Relaxed structures from a DFT study of a single Ru adatom on bare β-Si3N4(0001)

They can include metastable forms and reference structures, such as a clean host or a free molecule. Learned potentials proposed many of the starting structures, and made any amorphous part.

A clean slab (H18N60Si45), relaxed in r2SCAN+rVV10 with the first 60 atoms held:
123
Lattice="13.1581 0 0 -6.5791 11.3953 0 0 0 22.8" pbc="T T F"
H 10.907 0.977 2
H 6.859 1.361 2
H 1.971 1.461 2
H 4.328 4.775 2
H 0.28 5.159 2
H 8.55 5.26 2
H -2.251 8.573 2
H 6.859 8.957 2
H 1.971 9.058 2
H 4.547 1.866 2.36
H -0.657 2.726 2.36
H 9.269 3.005 2.36
H -2.032 5.664 2.36
H 5.922 6.525 2.36
H 2.69 6.803 2.36
H 4.547 9.463 2.36
H -0.657 10.323 2.36
H -3.889 10.602 2.36
N 8.772 0 3.197
Si 10.487 0.213 3.197
Si 7.731 1.379 3.197
Si 1.52 2.207 3.197
N -0.203 2.392 3.197
N 4.609 2.426 3.197
N 8.752 2.779 3.197
N 2.193 3.799 3.197
Si 3.908 4.011 3.197
Si 1.152 5.177 3.197
Si 8.099 6.006 3.197
N -1.97 6.225 3.197
N 6.376 6.191 3.197
N 2.173 6.577 3.197
N -4.386 7.597 3.197
Si -2.672 7.809 3.197
Si 7.731 8.975 3.197
Si 1.52 9.804 3.197
N -0.203 9.989 3.197
N 4.609 10.023 3.197
N -4.406 10.375 3.197
N 4.386 0 4.649
N 10.985 1.02 4.649
N 1.97 1.372 4.649
N 6.783 1.406 4.649
Si 5.059 1.591 4.649
Si -1.152 2.42 4.649
Si 9.251 3.586 4.649
N -2.193 3.799 4.649
N 4.406 4.818 4.649
N 0.203 5.205 4.649
N 8.549 5.171 4.649
Si -1.52 5.389 4.649
Si 5.427 6.218 4.649
Si 2.672 7.384 4.649
N 4.386 7.597 4.649
N -2.173 8.617 4.649
N 1.97 8.969 4.649
N 6.782 9.003 4.649
Si 5.059 9.188 4.649
Si -1.152 10.017 4.649
Si -3.908 11.183 4.649
N 8.772 0 6.117
Si 10.502 0.184 6.073
Si 7.747 1.406 6.073
Si 1.487 2.208 6.073
N -0.235 2.356 6.114
N 4.656 2.417 6.114
N 8.737 2.824 6.114
N 2.193 3.799 6.117
Si 3.923 3.983 6.073
Si 1.168 5.205 6.073
Si 8.066 6.006 6.073
N -1.923 6.216 6.114
N 6.344 6.154 6.114
N 2.158 6.622 6.114
N -4.386 7.597 6.117
Si -2.656 7.781 6.073
Si 7.748 9.003 6.073
Si 1.487 9.805 6.073
N -0.235 9.953 6.114
N 4.656 10.014 6.114
N -4.421 10.421 6.114
N 10.898 1.029 7.547
N 6.818 1.327 7.547
N 2.021 1.443 7.547
N 4.319 4.827 7.547
N 0.239 5.125 7.547
N 8.6 5.242 7.547
N -2.261 8.626 7.547
N 6.818 8.923 7.547
N 2.021 9.04 7.547
N 4.386 0 7.588
Si 5.084 1.577 7.636
Si -1.176 2.405 7.636
Si 9.25 3.615 7.636
N -2.193 3.799 7.588
Si -1.495 5.375 7.636
Si 5.403 6.204 7.636
Si 2.671 7.413 7.636
N 4.386 7.597 7.588
Si 5.084 9.174 7.636
Si -1.176 10.002 7.636
Si -3.908 11.212 7.636
Si 7.958 1.468 8.794
Si 1.328 2.36 8.794
Si 3.872 3.769 8.794
Si 1.379 5.267 8.794
Si 7.907 6.158 8.794
Si -2.707 7.567 8.794
Si -5.2 9.065 8.794
Si 1.328 9.956 8.794
Si 3.872 11.366 8.794
N -0.251 2.376 9.04
N 4.647 2.393 9.04
N 8.762 2.828 9.04
N -1.932 6.191 9.04
N 6.328 6.174 9.04
N 2.183 6.627 9.04
N -0.251 9.973 9.04
N 4.647 9.99 9.04
N -4.396 10.425 9.04
N 8.772 0 9.26
N 2.193 3.799 9.26
N -4.386 7.597 9.26

A clean slab (H18N60Si45), relaxed in rev-vdW-DF2 with the first 60 atoms held:
123
Lattice="13.1581 0 0 -6.5791 11.3953 0 0 0 22.8" pbc="T T F"
H 10.907 0.977 2
H 6.859 1.361 2
H 1.971 1.461 2
H 4.328 4.775 2
H 0.28 5.159 2
H 8.55 5.26 2
H -2.251 8.573 2
H 6.859 8.957 2
H 1.971 9.058 2
H 4.547 1.866 2.36
H -0.657 2.726 2.36
H 9.269 3.005 2.36
H -2.032 5.664 2.36
H 5.922 6.525 2.36
H 2.69 6.803 2.36
H 4.547 9.463 2.36
H -0.657 10.323 2.36
H -3.889 10.602 2.36
N 8.772 0 3.197
Si 10.487 0.213 3.197
Si 7.731 1.379 3.197
Si 1.52 2.207 3.197
N -0.203 2.392 3.197
N 4.609 2.426 3.197
N 8.752 2.779 3.197
N 2.193 3.799 3.197
Si 3.908 4.011 3.197
Si 1.152 5.177 3.197
Si 8.099 6.006 3.197
N -1.97 6.225 3.197
N 6.376 6.191 3.197
N 2.173 6.577 3.197
N -4.386 7.597 3.197
Si -2.672 7.809 3.197
Si 7.731 8.975 3.197
Si 1.52 9.804 3.197
N -0.203 9.989 3.197
N 4.609 10.023 3.197
N -4.406 10.375 3.197
N 4.386 0 4.649
N 10.985 1.02 4.649
N 1.97 1.372 4.649
N 6.783 1.406 4.649
Si 5.059 1.591 4.649
Si -1.152 2.42 4.649
Si 9.251 3.586 4.649
N -2.193 3.799 4.649
N 4.406 4.818 4.649
N 0.203 5.205 4.649
N 8.549 5.171 4.649
Si -1.52 5.389 4.649
Si 5.427 6.218 4.649
Si 2.672 7.384 4.649
N 4.386 7.597 4.649
N -2.173 8.617 4.649
N 1.97 8.969 4.649
N 6.782 9.003 4.649
Si 5.059 9.188 4.649
Si -1.152 10.017 4.649
Si -3.908 11.183 4.649
N 8.772 0 6.131
Si 10.504 0.188 6.088
Si 7.743 1.406 6.088
Si 1.49 2.205 6.088
N -0.236 2.354 6.127
N 4.659 2.417 6.127
N 8.736 2.826 6.127
N 2.193 3.799 6.131
Si 3.925 3.986 6.088
Si 1.164 5.204 6.088
Si 8.069 6.003 6.088
N -1.921 6.216 6.127
N 6.343 6.152 6.127
N 2.156 6.624 6.127
N -4.386 7.597 6.131
Si -2.654 7.785 6.088
Si 7.743 9.003 6.088
Si 1.49 9.802 6.088
N -0.236 9.951 6.127
N 4.659 10.014 6.127
N -4.423 10.423 6.127
N 4.386 0 7.605
N 10.898 1.03 7.57
N 6.817 1.326 7.57
N 2.023 1.443 7.57
N -2.193 3.799 7.605
N 4.319 4.829 7.57
N 0.238 5.124 7.57
N 8.602 5.241 7.57
N 4.386 7.597 7.605
N -2.261 8.627 7.57
N 6.817 8.922 7.57
N 2.023 9.04 7.57
Si 5.082 1.583 7.658
Si -1.17 2.405 7.658
Si 9.247 3.61 7.658
Si -1.497 5.381 7.658
Si 5.409 6.203 7.658
Si 2.668 7.408 7.658
Si 5.082 9.18 7.658
Si -1.17 10.002 7.658
Si -3.911 11.206 7.658
Si 7.946 1.47 8.841
Si 1.333 2.348 8.841
Si 3.879 3.779 8.841
Si 1.367 5.268 8.841
Si 7.912 6.147 8.841
Si -2.7 7.577 8.841
Si -5.212 9.067 8.841
Si 1.333 9.945 8.841
Si 3.879 11.376 8.841
N -0.258 2.383 9.083
N 4.645 2.384 9.083
N 8.771 2.83 9.083
N -1.935 6.182 9.083
N 6.321 6.181 9.083
N 2.193 6.629 9.083
N -0.258 9.98 9.083
N 4.645 9.981 9.083
N -4.387 10.427 9.083
N 8.772 0 9.311
N 2.193 3.799 9.311
N -4.386 7.597 9.311

A clean slab (H18N60Si45), relaxed in PBEsol with the first 60 atoms held:
123
Lattice="13.1581 0 0 -6.5791 11.3953 0 0 0 22.8" pbc="T T F"
H 10.907 0.977 2
H 6.859 1.361 2
H 1.971 1.461 2
H 4.328 4.775 2
H 0.28 5.159 2
H 8.55 5.26 2
H -2.251 8.573 2
H 6.859 8.957 2
H 1.971 9.058 2
H 4.547 1.866 2.36
H -0.657 2.726 2.36
H 9.269 3.005 2.36
H -2.032 5.664 2.36
H 5.922 6.525 2.36
H 2.69 6.803 2.36
H 4.547 9.463 2.36
H -0.657 10.323 2.36
H -3.889 10.602 2.36
N 8.772 0 3.197
Si 10.487 0.213 3.197
Si 7.731 1.379 3.197
Si 1.52 2.207 3.197
N -0.203 2.392 3.197
N 4.609 2.426 3.197
N 8.752 2.779 3.197
N 2.193 3.799 3.197
Si 3.908 4.011 3.197
Si 1.152 5.177 3.197
Si 8.099 6.006 3.197
N -1.97 6.225 3.197
N 6.376 6.191 3.197
N 2.173 6.577 3.197
N -4.386 7.597 3.197
Si -2.672 7.809 3.197
Si 7.731 8.975 3.197
Si 1.52 9.804 3.197
N -0.203 9.989 3.197
N 4.609 10.023 3.197
N -4.406 10.375 3.197
N 4.386 0 4.649
N 10.985 1.02 4.649
N 1.97 1.372 4.649
N 6.783 1.406 4.649
Si 5.059 1.591 4.649
Si -1.152 2.42 4.649
Si 9.251 3.586 4.649
N -2.193 3.799 4.649
N 4.406 4.818 4.649
N 0.203 5.205 4.649
N 8.549 5.171 4.649
Si -1.52 5.389 4.649
Si 5.427 6.218 4.649
Si 2.672 7.384 4.649
N 4.386 7.597 4.649
N -2.173 8.617 4.649
N 1.97 8.969 4.649
N 6.782 9.003 4.649
Si 5.059 9.188 4.649
Si -1.152 10.017 4.649
Si -3.908 11.183 4.649
N 8.772 0 6.13
Si 10.503 0.188 6.081
Si 7.744 1.405 6.081
Si 1.491 2.205 6.081
N -0.234 2.354 6.12
N 4.657 2.419 6.12
N 8.735 2.824 6.12
N 2.193 3.799 6.13
Si 3.924 3.987 6.081
Si 1.165 5.203 6.081
Si 8.07 6.004 6.081
N -1.922 6.217 6.12
N 6.345 6.153 6.12
N 2.156 6.623 6.12
N -4.386 7.597 6.13
Si -2.655 7.785 6.081
Si 7.744 9.002 6.081
Si 1.491 9.802 6.081
N -0.234 9.951 6.12
N 4.657 10.016 6.12
N -4.423 10.421 6.12
N 4.386 0 7.597
N 10.896 1.037 7.557
N 6.812 1.321 7.557
N 2.029 1.441 7.557
Si 5.077 1.583 7.647
Si -1.168 2.409 7.647
Si 9.249 3.605 7.647
N -2.193 3.799 7.597
N 4.317 4.835 7.557
N 0.233 5.119 7.557
N 8.608 5.239 7.557
Si -1.503 5.381 7.647
Si 5.411 6.207 7.647
Si 2.67 7.404 7.647
N 4.386 7.597 7.597
N -2.262 8.634 7.557
N 6.812 8.918 7.557
N 2.029 9.038 7.557
Si 5.077 9.18 7.647
Si -1.168 10.006 7.647
Si -3.909 11.202 7.647
Si 7.959 1.465 8.807
Si 1.33 2.362 8.807
Si 3.868 3.77 8.807
Si 1.38 5.264 8.807
Si 7.91 6.16 8.807
Si -2.711 7.568 8.807
Si -5.199 9.062 8.807
Si 1.331 9.959 8.807
Si 3.868 11.367 8.807
N -0.256 2.38 9.068
N 4.646 2.387 9.068
N 8.768 2.83 9.068
N -1.934 6.185 9.068
N 6.323 6.179 9.068
N 2.189 6.628 9.068
N -0.256 9.977 9.068
N 4.646 9.984 9.068
N -4.39 10.427 9.068
N 8.772 0 9.296
N 2.193 3.799 9.296
N -4.386 7.597 9.296
